Relaxed surfaces of Ba2PbTiO6 (P4mm)

Miller indices refer to the conventional cell with roughly a = 5.8 Å, c = 4.3 Å. A slab's termination, or an adsorbate's site, needn't be the most stable one. Unless it was free, the lattice is the bulk crystal's, which may come from another functional.

A (101) slab (6 Ba, 18 O, 3 Pb and 3 Ti atoms), relaxed in r2SCAN with the first 10 atoms held:
30
Lattice="5.8085 0 0 0 7.2132 0 0 0 25.3245" pbc="T T F"
O 1.526 2.508 11.344
O 4.282 2.508 11.344
O 0 5.035 12.201
Ba 2.904 5.077 12.259
Ti 2.904 1.546 12.361
O 1.526 0.289 12.978
O 4.282 0.289 12.978
O 2.904 2.606 13.801
Pb 0 6.31 13.934
Ba 0 2.738 13.981
O 2.161 0.105 7.761
O 3.648 0.105 7.761
Ba 2.904 2.459 8.726
O 0 2.388 8.839
Ti 2.904 6.236 9.17
O 1.519 5.114 9.635
O 4.289 5.114 9.635
Pb 0 3.764 10.343
Ba 0 0.296 10.431
O 2.904 0.184 10.535
O 1.497 5.038 14.887
O 4.311 5.038 14.887
Ba 2.904 0.393 15.483
O 0 0.202 15.887
Ti 2.904 4.065 15.885
O 1.483 2.815 16.468
O 4.325 2.815 16.468
Ba 0 5.081 17.148
O 2.904 5.226 17.219
Pb 0 1.649 17.523

A (110) slab (6 Ba, 18 O, 3 Pb and 3 Ti atoms), relaxed in r2SCAN:
30
Lattice="4.2769 0 0 0 8.2145 0 0 0 28.1218" pbc="T T F"
Ba 4.266 6.623 8.067
O 2.096 8.099 8.137
O 4.219 4.245 9.594
O 2.062 6.1 9.732
Ti 2.271 0.138 9.904
Pb 2.086 4.039 9.976
O 4.085 8.151 10.059
O 2.083 1.978 10.186
O 1.994 8.059 11.917
Ba 4.276 1.984 12.037
Ba 4.25 6.154 11.996
O 1.998 4.101 12.101
O 2.007 2.118 14.061
Ti 2.253 4.078 14.061
O 4.039 4.057 14.061
O 2 5.989 14.061
Pb 2.063 8.153 14.061
O 4.188 8.191 14.061
O 1.998 4.101 16.021
Ba 4.276 1.984 16.084
Ba 4.25 6.154 16.126
O 1.994 8.059 16.205
O 2.083 1.978 17.935
Pb 2.086 4.039 18.146
O 4.085 8.151 18.062
Ti 2.271 0.138 18.218
O 2.062 6.1 18.389
O 4.219 4.245 18.528
O 2.096 8.099 19.985
Ba 4.266 6.623 20.054

A (101) slab (12 Ba, 36 O, 6 Pb and 6 Ti atoms), relaxed in r2SCAN with the first 24 atoms held:
60
Lattice="7.2132 0 0 0 11.6171 0 0 0 26.132" pbc="T T F"
O 2.508 1.526 11.344
O 2.508 4.282 11.344
O 2.508 7.335 11.344
O 2.508 10.091 11.344
O 5.035 0 12.201
O 5.035 5.809 12.201
Ba 5.077 2.904 12.259
Ba 5.077 8.713 12.259
Ti 1.546 2.904 12.361
Ti 1.546 8.713 12.361
O 0.289 1.526 12.978
O 0.289 4.282 12.978
O 0.289 7.335 12.978
O 0.289 10.091 12.978
O 2.606 2.904 13.801
O 2.606 8.713 13.801
Pb 6.31 0 13.934
Pb 6.31 5.809 13.934
Ba 2.738 0 13.981
Ba 2.738 5.809 13.981
O 5.044 1.526 14.788
O 5.044 4.282 14.788
O 5.044 7.335 14.788
O 5.044 10.091 14.788
O 0.032 2.893 7.8
O 0.032 8.702 7.8
Ba 2.372 2.902 8.732
Ba 2.372 8.711 8.732
O 2.314 0 8.85
O 2.314 5.809 8.85
Ti 6.197 2.907 9.17
Ti 6.197 8.715 9.17
O 5.104 1.489 9.6
O 5.124 4.346 9.583
O 5.104 7.298 9.6
O 5.124 10.155 9.583
Pb 3.743 0 10.319
Pb 3.743 5.808 10.319
Ba 0.264 0.001 10.509
O 0.194 2.907 10.543
Ba 0.264 5.81 10.509
O 0.194 8.716 10.543
Ba 0.432 2.904 15.478
Ba 0.432 8.713 15.478
O 0.257 0.001 15.786
Ti 4.172 2.905 15.804
O 0.257 5.81 15.786
Ti 4.172 8.714 15.804
O 2.841 1.49 16.503
O 2.838 4.314 16.501
O 2.841 7.298 16.503
O 2.838 10.122 16.501
O 5.322 2.904 17.117
O 5.322 8.713 17.117
Pb 1.701 -0.001 17.391
Ba 5.29 0.001 17.359
Pb 1.701 5.808 17.391
Ba 5.29 5.809 17.359
O 0.292 5.801 18.769
O 0.292 11.609 18.769

A (100) slab (12 Ba, 36 O, 6 Pb and 6 Ti atoms), relaxed in r2SCAN with the first 36 atoms held:
60
Lattice="5.8085 0 0 0 8.5538 0 0 0 33.2256" pbc="T T F"
O 0 0.062 12.182
Pb 0 2.188 12.182
O 0 4.339 12.182
Ba 2.904 4.268 12.182
Pb 0 6.465 12.182
Ba 2.904 8.545 12.182
O 1.526 2.251 13.709
O 4.282 2.251 13.709
O 1.526 6.528 13.709
O 4.282 6.528 13.709
O 2.904 0.214 15.086
Ti 2.904 2.002 15.086
Ba 0 4.268 15.086
O 2.904 4.491 15.086
Ti 2.904 6.279 15.086
Ba 0 8.545 15.086
O 1.526 2.251 16.464
O 4.282 2.251 16.464
O 1.526 6.528 16.464
O 4.282 6.528 16.464
O 0 0.062 17.991
Pb 0 2.188 17.991
O 0 4.339 17.991
Ba 2.904 4.268 17.991
Pb 0 6.465 17.991
Ba 2.904 8.545 17.991
O 1.526 2.251 19.517
O 4.282 2.251 19.517
O 1.526 6.528 19.517
O 4.282 6.528 19.517
O 2.904 0.214 20.895
Ti 2.904 2.002 20.895
Ba 0 4.268 20.895
O 2.904 4.491 20.895
Ti 2.904 6.279 20.895
Ba 0 8.545 20.895
O 4.377 2.225 8.228
O 1.431 6.502 8.228
Ba 0.052 0.028 9.107
Ba 5.756 4.304 9.107
O 2.886 0.184 9.376
Ti 3.1 1.999 9.417
O 2.923 4.46 9.376
Ti 2.708 6.276 9.417
O 1.24 2.268 10.349
O 4.569 6.545 10.349
O 4.059 2.18 10.948
O 1.749 6.457 10.948
O 1.519 2.275 22.134
O 4.289 6.552 22.134
O 4.279 2.208 22.465
O 1.529 6.485 22.465
O 0.017 0.054 23.71
O 5.792 4.331 23.71
Ba 2.905 0.026 23.81
Pb 0.179 2.189 23.808
Ba 2.903 4.303 23.81
Pb 5.629 6.466 23.808
O 1.804 2.186 25.019
O 4.004 6.462 25.019

A (221) slab (12 Ba, 36 O, 6 Pb and 6 Ti atoms), relaxed in r2SCAN with the first 24 atoms held:
60
Lattice="8.2145 0 0 4.1073 9.4887 0 0 0 26.9076" pbc="T T F"
O 8.215 1.885 11.506
O 4.107 2.022 11.572
Ba 6.161 6.83 11.603
Ba 10.268 6.83 11.603
O 4.107 8.694 12.381
O 1.948 3.904 12.476
O 6.266 3.904 12.476
Pb 4.107 3.961 12.503
Ti 8.215 4.128 12.583
O 8.215 8.603 12.57
O 8.215 5.74 13.357
O 4.107 5.877 13.423
Ba 2.054 1.197 13.454
Ba 6.161 1.197 13.454
O 8.215 3.061 14.232
O 6.266 7.76 14.327
O 10.163 7.76 14.327
O 4.107 2.97 14.422
Pb 4.107 7.816 14.354
Ti 8.215 7.984 14.435
O 4.107 0.107 15.209
O 8.215 0.244 15.274
Ba 6.161 5.052 15.305
Ba 10.268 5.052 15.305
O 5.321 6.057 7.884
Ba 5.935 8.709 8.086
Pb 8.266 5.681 8.61
O 10.478 5.497 8.706
O 3.779 1.116 8.798
O 8.376 1.014 8.978
Ti 4.003 6.002 9.045
O 7.977 7.552 9.658
Ba 6.203 2.767 9.827
Ba 2.018 2.857 9.848
O 4.097 7.651 9.785
O 4.384 4.824 10.457
Pb 4.119 0.04 10.553
O 8.166 4.676 10.647
O 6.245 0.126 10.72
Ti 8.178 0.251 10.66
O 6.037 9.483 10.744
O 8.225 6.842 16.014
O 2.153 2.136 16.139
O 6.037 2.282 16.074
Pb 8.223 2.198 16.243
O 4.158 6.675 16.156
Ti 4.041 2.34 16.354
O 4.127 4.001 17.105
O 8.012 4.177 17.24
Ba 10.2 8.904 17.291
Ba 6.157 9.186 17.643
O 4.281 1.331 17.859
Ti 4.073 6.171 17.919
O 10.419 5.872 18.016
Pb 8.199 6.072 18.041
O 7.9 1.309 18.082
O 5.902 5.647 18.304
O 4.132 7.745 18.659
Ba 6.025 3.049 18.812
O 8.155 7.894 18.847

A (211) slab (20 Ba, 60 O, 10 Pb and 10 Ti atoms), relaxed in r2SCAN with the first 34 atoms held:
100
Lattice="7.2132 0 0 -2.9302 18.0204 0 0 0 26.9314" pbc="T T F"
O 2.169 8.189 11.724
O 4.311 17.199 11.724
O 4.705 3.588 11.838
O -0.366 12.598 11.838
O -0.07 1.945 12.255
Pb 0.903 6.552 12.34
O 2.071 10.956 12.255
Pb 3.044 15.562 12.34
Ba 4.475 6.588 12.371
Ba -0.597 15.598 12.371
O 2.247 0.428 12.778
O 4.388 9.438 12.778
O -0.289 4.837 12.891
O 1.853 13.847 12.891
O -0.358 7.86 13.444
O 1.784 16.87 13.444
Ba 2.136 3.399 13.481
Ti 5.667 3.477 13.547
Ba 4.278 12.409 13.481
Ti 0.596 12.488 13.547
O 4.705 1.812 13.945
O -0.366 10.822 13.945
O 2.169 6.221 14.058
O 4.311 15.231 14.058
O 4.607 4.578 14.475
O -0.465 13.588 14.475
Pb 3.439 0.174 14.561
Ba 7.011 0.21 14.591
Ba 1.939 9.22 14.591
Pb 5.58 9.184 14.561
O -0.289 3.061 14.998
O 1.853 12.071 14.998
O 4.388 7.47 15.112
O -0.683 16.48 15.112
Pb 5.798 1.164 7.805
O -1.111 8.021 7.83
Ba 4.724 10.328 8.157
O 1.842 17.202 8.214
O 1.846 4.6 8.638
O 4.054 13.181 8.562
O 4.802 2.551 9.128
Ba 2.12 7.204 9.09
O -0.407 11.54 9.108
O -0.393 14.796 9.062
Ba 4.311 16.147 9.14
Ti 5.629 7.192 9.29
Ti 0.653 16.296 9.3
O 4.642 5.639 9.359
O -0.107 0.86 9.621
O 2.374 9.957 9.593
Pb 3.353 3.896 9.882
Ba 1.894 12.714 10.025
Pb -1.606 13.003 9.953
O 4.593 8.417 10.112
O -0.472 17.383 10.126
Ba -0.212 3.851 10.184
O -0.141 6.884 10.425
O 1.855 15.69 10.545
O 2.164 2.276 10.753
O 4.402 11.242 10.754
O 4.474 14.344 11.231
Ti 1 0.872 11.257
Ba 4.652 0.912 11.315
O 2.277 5.29 11.278
Ba -0.338 9.897 11.306
Ti 3.155 9.854 11.284
O 2.164 1.451 15.645
Ba -0.362 5.977 15.717
O 4.34 10.461 15.708
Ba 1.699 14.931 15.667
Ti -1.89 15.076 15.797
Ti 3.152 6.139 15.929
O 2.192 4.499 16.088
O 4.349 13.46 16.07
O -0.317 8.796 16.17
O 1.747 17.619 16.284
O 2.081 7.319 16.721
O 4.037 16.189 16.662
Ba 4.451 2.859 16.835
Pb 0.916 2.906 16.911
Pb 3.009 11.808 16.869
Ba -0.512 11.98 17.014
O 6.906 1.098 17.233
O 4.435 5.853 17.292
O -0.906 14.791 17.31
O 2.009 9.934 17.412
O -0.6 4.111 17.729
Ti 0.565 8.707 17.774
O 1.859 13.317 17.766
Ti 2.977 17.738 17.821
Ba 4.401 8.832 17.936
Ba -0.753 17.728 18
O 2.31 2.327 18.292
O -0.159 7.083 18.371
O 4.45 11.664 18.376
O -0.458 9.784 18.678
O 4.581 0.275 18.832
Ba 4.081 14.255 18.854
O 4.032 16.819 19.029
Pb 5.775 5.514 19.119

A (211) slab (20 Ba, 60 O, 10 Pb and 10 Ti atoms), relaxed in r2SCAN with the first 34 atoms held:
100
Lattice="7.2132 0 0 -2.9302 18.0204 0 0 0 26.9314" pbc="T T F"
O 2.169 8.189 11.724
O 4.311 17.199 11.724
O 4.705 3.588 11.838
O -0.366 12.598 11.838
O -0.07 1.945 12.255
Pb 0.903 6.552 12.34
O 2.071 10.956 12.255
Pb 3.044 15.562 12.34
Ba 4.475 6.588 12.371
Ba -0.597 15.598 12.371
O 2.247 0.428 12.778
O 4.388 9.438 12.778
O -0.289 4.837 12.891
O 1.853 13.847 12.891
O -0.358 7.86 13.444
O 1.784 16.87 13.444
Ba 2.136 3.399 13.481
Ti 5.667 3.477 13.547
Ba 4.278 12.409 13.481
Ti 0.596 12.488 13.547
O 4.705 1.812 13.945
O -0.366 10.822 13.945
O 2.169 6.221 14.058
O 4.311 15.231 14.058
O 4.607 4.578 14.475
O -0.465 13.588 14.475
Pb 3.439 0.174 14.561
Ba 7.011 0.21 14.591
Ba 1.939 9.22 14.591
Pb 5.58 9.184 14.561
O -0.289 3.061 14.998
O 1.853 12.071 14.998
O 4.388 7.47 15.112
O -0.683 16.48 15.112
Pb 5.797 1.164 7.806
O -1.112 8.021 7.831
Ba 4.718 10.334 8.157
O 1.84 17.203 8.212
O 1.845 4.602 8.64
O 4.058 13.173 8.556
O 4.8 2.552 9.129
Ba 2.115 7.212 9.094
O -0.406 11.54 9.107
O -0.395 14.799 9.062
Ba 4.311 16.146 9.139
Ti 5.625 7.194 9.291
Ti 0.652 16.297 9.3
O 4.639 5.641 9.359
O -0.111 0.858 9.621
O 2.37 9.956 9.591
Pb 3.353 3.898 9.883
Ba 1.899 12.715 10.028
Pb -1.605 13.002 9.956
O 4.588 8.421 10.111
O -0.473 17.386 10.127
Ba -0.213 3.851 10.186
O -0.146 6.884 10.427
O 1.855 15.693 10.543
O 2.16 2.276 10.751
O 4.401 11.245 10.755
O 4.472 14.348 11.223
Ti 1.002 0.871 11.257
Ba 4.653 0.911 11.316
O 2.275 5.289 11.275
Ba -0.342 9.899 11.309
Ti 3.156 9.853 11.281
O 2.157 1.461 15.633
Ba -0.356 5.975 15.716
O 4.339 10.462 15.711
Ba 1.69 14.942 15.67
Ti -1.906 15.091 15.802
Ti 3.161 6.136 15.931
O 2.195 4.498 16.087
O 4.344 13.465 16.069
O -0.313 8.793 16.169
O 1.746 17.65 16.284
O 2.087 7.318 16.726
O 4.018 16.191 16.658
Ba 4.472 2.845 16.817
Pb 0.927 2.9 16.912
Pb 3.01 11.812 16.869
Ba -0.51 11.997 17.011
O 6.904 1.106 17.247
O 4.439 5.847 17.294
O -0.911 14.786 17.303
O 2.015 9.931 17.414
O -0.588 4.11 17.726
Ti 0.568 8.707 17.772
O 1.86 13.316 17.767
Ti 3.018 17.707 17.829
Ba 4.405 8.826 17.931
Ba -0.724 17.719 18.015
O 2.336 2.319 18.28
O -0.16 7.088 18.375
O 4.454 11.673 18.377
O -0.452 9.788 18.675
O 4.601 0.158 18.862
Ba 4.083 14.278 18.858
Pb 5.778 5.507 19.117
O 4.095 16.84 19.053

A (102) slab (12 Ba, 36 O, 6 Pb and 6 Ti atoms), relaxed in r2SCAN with the first 22 atoms held:
60
Lattice="5.8085 0 0 0 12.3793 0 0 0 28.6897" pbc="T T F"
O 1.526 0.745 12.382
O 4.282 0.745 12.382
O 2.904 5.607 12.763
Ba 0 5.684 12.972
Ti 2.904 11.917 13.091
O 1.526 10.539 13.334
O 4.282 10.539 13.334
O 0 2.934 13.908
Pb 0 9.128 13.92
Ba 2.904 2.958 13.975
O 1.526 7.674 14.389
O 4.282 7.674 14.389
O 2.904 0.156 14.769
Ba 0 0.233 14.978
Ti 2.904 6.467 15.098
O 1.526 5.088 15.341
O 4.282 5.088 15.341
Pb 0 3.677 15.927
O 0 9.862 15.915
Ba 2.904 9.887 15.982
O 1.526 2.223 16.395
O 4.282 2.223 16.395
Pb 0 0.448 7.762
O 1.571 11.709 8.631
O 4.237 11.709 8.631
Ba 0 4.265 9.215
Ti 2.904 10.473 9.258
O 1.545 9.136 9.514
O 4.264 9.136 9.514
O 0 1.657 9.727
Pb 0 7.743 9.854
Ba 2.904 1.285 10.1
O 1.486 6.056 10.237
O 4.322 6.056 10.237
O 2.904 11.101 10.939
Ba 0 11.084 10.972
Ti 2.904 5.057 11.103
O 1.563 3.597 11.183
O 4.246 3.597 11.183
Pb 0 2.173 11.89
O 0 8.267 11.908
Ba 2.904 8.46 12.038
O 2.904 7.037 16.746
Ti 2.904 0.98 17.085
Ba 0 7.091 17.15
O 1.531 12.034 17.316
O 4.277 12.034 17.316
O 0 4.36 17.902
Ba 2.904 4.434 17.892
Pb 0 10.607 18.082
O 1.511 9.109 18.287
O 4.298 9.109 18.287
Ba 0 1.7 18.721
O 2.904 1.643 18.771
Ti 2.904 8.29 19.28
O 2.184 6.443 19.492
O 3.625 6.443 19.492
O 0 11.726 19.848
Ba 2.904 11.526 20.021
O 2.904 9.161 20.738

A (112) slab (12 Ba, 36 O, 6 Pb and 6 Ti atoms), relaxed in r2SCAN with the first 25 atoms held:
60
Lattice="8.2145 0 0 0 9.2612 0 0 0 27.0905" pbc="T T F"
O 4.107 3.851 11.603
O 0 3.922 11.738
O 1.948 8.529 11.694
O 6.266 8.529 11.694
Pb 4.107 8.558 11.749
Ti 0 8.644 11.914
O 0 6.801 12.593
Ba 2.054 2.133 12.749
Ba 6.161 2.133 12.749
O 4.107 6.614 12.69
O 0 0.208 13.5
O 4.107 0.278 13.635
Pb 0 4.915 13.646
O 2.159 4.886 13.59
O 6.056 4.886 13.59
Ti 4.107 5.001 13.811
O 4.107 3.158 14.49
O 0 2.971 14.587
Ba 2.054 7.751 14.646
Ba 6.161 7.751 14.646
O 4.107 5.827 15.397
O 1.948 1.243 15.487
O 6.266 1.243 15.487
Pb 4.107 1.272 15.543
O 0 5.897 15.532
Pb 4.107 6.467 7.817
O 1.731 6.985 7.787
O 6.483 6.985 7.787
O 0 1.619 8.132
Ti 0 6.625 8.311
O 4.107 4.71 9.017
Ba 1.967 0.189 9.067
Ba 6.248 0.189 9.067
O 0 5.007 9.075
Pb 0 2.941 9.71
O 4.107 7.598 9.737
O 0 7.695 9.773
O 2.197 2.873 9.867
O 6.017 2.873 9.867
Ti 4.107 3.098 10.034
O 4.107 1.152 10.571
O 0 1.03 10.918
Ba 2.077 5.744 10.883
Ba 6.138 5.744 10.883
Ti 0 1.453 15.678
O 4.107 8.582 16.368
O 0 8.762 16.665
Ba 2.15 4.165 16.794
Ba 6.064 4.165 16.794
O 0 2.147 17.296
O 2.165 7.072 17.364
O 6.05 7.072 17.364
O 4.107 2.094 17.496
Pb 0 6.804 17.465
Ti 4.107 6.996 17.738
Ba 2.167 0.403 18.189
Ba 6.048 0.403 18.189
O 4.107 5.256 18.176
O 0 4.993 18.313
O 4.107 8.175 19.086

A (310) slab (24 Ba, 72 O, 12 Pb and 12 Ti atoms), relaxed in r2SCAN with the first 48 atoms held:
120
Lattice="8.5538 0 0 4.2769 18.3682 0 0 0 26.915" pbc="T T F"
Ba 4.268 6.429 11.621
Ba 8.545 6.429 11.621
O 6.528 11.115 11.574
O 10.804 11.115 11.574
Ba 4.268 15.613 11.621
Ba 8.545 15.613 11.621
O 2.251 1.743 11.668
O 6.528 1.743 11.668
O 6.528 13.729 12.445
O 10.804 13.729 12.445
O 0.214 0 12.539
Ti 2.002 0 12.539
O 4.491 0 12.539
Ti 6.279 0 12.539
Pb 2.188 9.184 12.539
O 4.339 9.184 12.539
Pb 6.465 9.184 12.539
O 8.616 9.184 12.539
O 2.251 4.639 12.633
O 6.528 4.639 12.633
O 6.528 16.625 13.41
O 10.804 16.625 13.41
Ba 4.268 2.755 13.457
Ba 8.545 2.755 13.457
O 2.251 7.253 13.505
O 6.528 7.253 13.505
Ba 4.268 11.939 13.457
Ba 8.545 11.939 13.457
O 2.251 0.871 14.282
O 6.528 0.871 14.282
Ti 2.002 5.51 14.376
O 4.491 5.51 14.376
Ti 6.279 5.51 14.376
O 8.768 5.51 14.376
O 4.339 14.695 14.376
Pb 6.465 14.695 14.376
O 8.616 14.695 14.376
Pb 10.742 14.695 14.376
O 6.528 10.15 14.47
O 10.804 10.15 14.47
O 2.251 3.768 15.247
O 6.528 3.768 15.247
Ba 4.268 8.266 15.294
Ba 8.545 8.266 15.294
O 6.528 12.764 15.341
O 10.804 12.764 15.341
Ba 4.268 17.45 15.294
Ba 8.545 17.45 15.294
O 9.952 7.081 7.651
O 6.555 0.023 8.048
Ba 8.825 4.617 8.031
O 7.042 8.477 7.962
Ba 4.306 13.554 8.205
O 4.541 16.325 8.424
O 8.462 16.938 8.617
O 2.004 2.692 8.842
O 6.713 2.773 8.839
O 4.3 7.531 8.845
Pb 6.517 16.446 8.925
Pb 10.725 16.597 8.851
Ti 2.433 7.232 8.999
Ti 6.182 7.43 8.993
O 6.243 11.933 9.021
O 10.959 11.981 9.044
O 6.9 5.775 9.44
Ba 8.385 10.297 9.418
Ba 4.507 1.213 9.492
O 10.885 14.727 9.622
Ba 8.509 1.013 9.811
Ba 4.252 10.268 9.849
O 6.494 14.584 9.827
O 2.122 5.688 9.884
O 1.981 8.476 10.343
Pb 6.504 3.746 10.633
O 6.445 8.259 10.618
Ti 6.319 12.812 10.644
Pb 2.239 3.632 10.688
O 8.732 12.789 10.691
Ti 10.518 12.753 10.651
O 4.384 3.813 10.815
O 8.643 3.812 10.812
O 4.47 12.927 10.753
O 10.84 17.422 10.83
O 6.416 17.486 10.75
O 4.36 1.662 16.101
O 8.651 1.738 16.1
O 2.214 6.464 16.086
Pb 6.502 1.875 16.227
O 6.631 6.351 16.181
O 4.413 11.042 16.206
O 8.775 11.001 16.177
Ti 10.582 11.15 16.248
Pb 2.22 1.757 16.286
Ti 6.232 11.061 16.266
O 6.483 15.668 16.271
O 10.536 15.421 16.536
O 6.645 9.295 17.048
O 10.701 18.195 17.047
Ba 4.195 4.494 17.137
Ba 8.407 13.773 17.243
Ba 8.731 4.332 17.295
O 10.502 9.144 17.331
Ba 4.236 13.386 17.443
O 6.877 18.101 17.505
O 6.579 11.906 17.867
O 10.605 11.937 17.907
Ti 6.161 16.432 17.917
Ti 10.99 16.631 17.902
Pb 6.42 7.442 17.976
O 2.426 2.733 18.072
O 6.257 2.822 18.066
O 4.428 7.136 18.086
Pb 2.144 7.285 18.08
O 4.291 16.291 18.087
O 8.334 7.49 18.656
Ba 8.528 10.354 18.697
Ba 4.537 0.882 18.88
O 2.102 5.486 18.863
O 7.009 15.344 18.916
O 9.918 16.742 19.224
